Relaxed crystal structures

LiBa2Zn16 (R3m), relaxed in r2SCAN+rVV10:
{"group": "R3m", "cell": {"a": 9.229, "c": 13.338}, "sites": [["Li", "3a", 0, 0, 0.0002], ["Ba", "3a", 0, 0, 0.248], ["Ba", "3a", 0, 0, 0.5618], ["Zn", "3a", 0, 0, 0.8018], ["Zn", "9b", 0.1643, 0.8357, 0.0821], ["Zn", "9b", 0.1666, 0.8334, 0.7397], ["Zn", "9b", 0.1691, 0.8309, 0.3975], ["Zn", "18c", -0.0001, 0.2818, 0.9069]]}

LiZn3Ga (Cmcm), relaxed in r2SCAN+rVV10:
{"group": "Cmcm", "cell": {"a": 4.273, "b": 11.827, "c": 5.866}, "sites": [["Li", "4c", 0, 0.1155, 0.25], ["Zn", "4c", 0, 0.8709, 0.25], ["Zn", "8f", 0, 0.313, 0.5093], ["Ga", "4c", 0, 0.4928, 0.25]]}

LiRh2Zn3 (Cmmm), relaxed in r2SCAN+rVV10:
{"group": "Cmmm", "cell": {"a": 4.155, "b": 12.657, "c": 3.017}, "sites": [["Li", "2a", 0, 0, 0], ["Rh", "4i", 0, 0.3421, 0], ["Zn", "2c", 0.5, 0, 0.5], ["Zn", "4j", 0, 0.1743, 0.5]]}

LiPdZn4 (Cmcm), relaxed in r2SCAN+rVV10:
{"group": "Cmcm", "cell": {"a": 3.965, "b": 11.916, "c": 6.924}, "sites": [["Li", "4c", 0, 0.1695, 0.25], ["Pd", "4c", 0, 0.8395, 0.25], ["Zn", "4a", 0, 0, 0], ["Zn", "4c", 0, 0.496, 0.25], ["Zn", "8f", 0, 0.3302, 0.5063]]}

Li2Ba2Zn15 (R-3m), relaxed in r2SCAN+rVV10:
{"group": "R-3m", "cell": {"a": 9.325, "c": 13.117}, "sites": [["Li", "6c", 0, 0, 0.0994], ["Ba", "6c", 0, 0, 0.3443], ["Zn", "9d", 0.5, 0, 0.5], ["Zn", "18f", 0.2854, 0, 0], ["Zn", "18h", 0.1636, 0.8364, 0.1754]]}

LiScZn17 (R3m), relaxed in r2SCAN+rVV10:
{"group": "R3m", "cell": {"a": 8.706, "c": 12.85}, "sites": [["Li", "3a", 0, 0, -0.009], ["Sc", "3a", 0, 0, 0.3089], ["Zn", "3a", 0, 0, 0.5425], ["Zn", "3a", 0, 0, 0.7447], ["Zn", "9b", 0.163, 0.837, 0.1295], ["Zn", "9b", 0.1648, 0.8352, 0.4741], ["Zn", "9b", 0.1722, 0.8278, 0.8235], ["Zn", "18c", 0.0027, 0.306, 0.6427]]}

LiY2Zn16 (R3m), relaxed in r2SCAN+rVV10:
{"group": "R3m", "cell": {"a": 8.825, "c": 12.913}, "sites": [["Li", "3a", 0, 0, 0.0009], ["Y", "3a", 0, 0, 0.2447], ["Y", "3a", 0, 0, 0.5682], ["Zn", "3a", 0, 0, 0.801], ["Zn", "9b", 0.1623, 0.8377, 0.3938], ["Zn", "9b", 0.1692, 0.8308, 0.0879], ["Zn", "9b", 0.168, 0.832, 0.7406], ["Zn", "18c", 0.039, 0.3723, 0.5742]]}

Li2Ho2Zn15 (R-3m), relaxed in r2SCAN+rVV10:
{"group": "R-3m", "cell": {"a": 8.874, "c": 12.711}, "sites": [["Li", "6c", 0, 0, 0.0987], ["Ho", "6c", 0, 0, 0.3407], ["Zn", "9d", 0.5, 0, 0.5], ["Zn", "18f", 0.2999, 0, 0], ["Zn", "18h", 0.1636, 0.8364, 0.4879]]}

Li5Ca2Zn12 (R-3m), relaxed in r2SCAN+rVV10:
{"group": "R-3m", "cell": {"a": 8.977, "c": 12.946}, "sites": [["Li", "6c", 0, 0, 0.0938], ["Li", "9d", 0.5, 0, 0.5], ["Ca", "6c", 0, 0, 0.345], ["Zn", "18f", 0.2985, 0, 0], ["Zn", "18h", 0.1651, 0.8349, 0.4886]]}

LiCu4Zn8 (I4/mmm), relaxed in r2SCAN+rVV10:
{"group": "I4/mmm", "cell": {"a": 8.476, "c": 4.917}, "sites": [["Li", "2a", 0, 0, 0], ["Cu", "8f", 0.25, 0.25, 0.25], ["Zn", "8i", 0.3392, 0, 0], ["Zn", "8j", 0.2855, 0.5, 0]]}

Li2NdZn4 (I4/mmm), relaxed in r2SCAN+rVV10:
{"group": "I4/mmm", "cell": {"a": 6.945, "c": 4.96}, "sites": [["Li", "4d", 0, 0.5, 0.25], ["Nd", "2a", 0, 0, 0], ["Zn", "8h", 0.3098, 0.3098, 0]]}

LiZn3Ga (Cmcm), relaxed in r2SCAN+rVV10:
{"group": "Cmcm", "cell": {"a": 4.294, "b": 11.934, "c": 5.752}, "sites": [["Li", "4c", 0, 0.1114, 0.25], ["Zn", "4c", 0, 0.493, 0.25], ["Zn", "8f", 0, 0.3165, 0.5166], ["Ga", "4c", 0, 0.8713, 0.25]]}
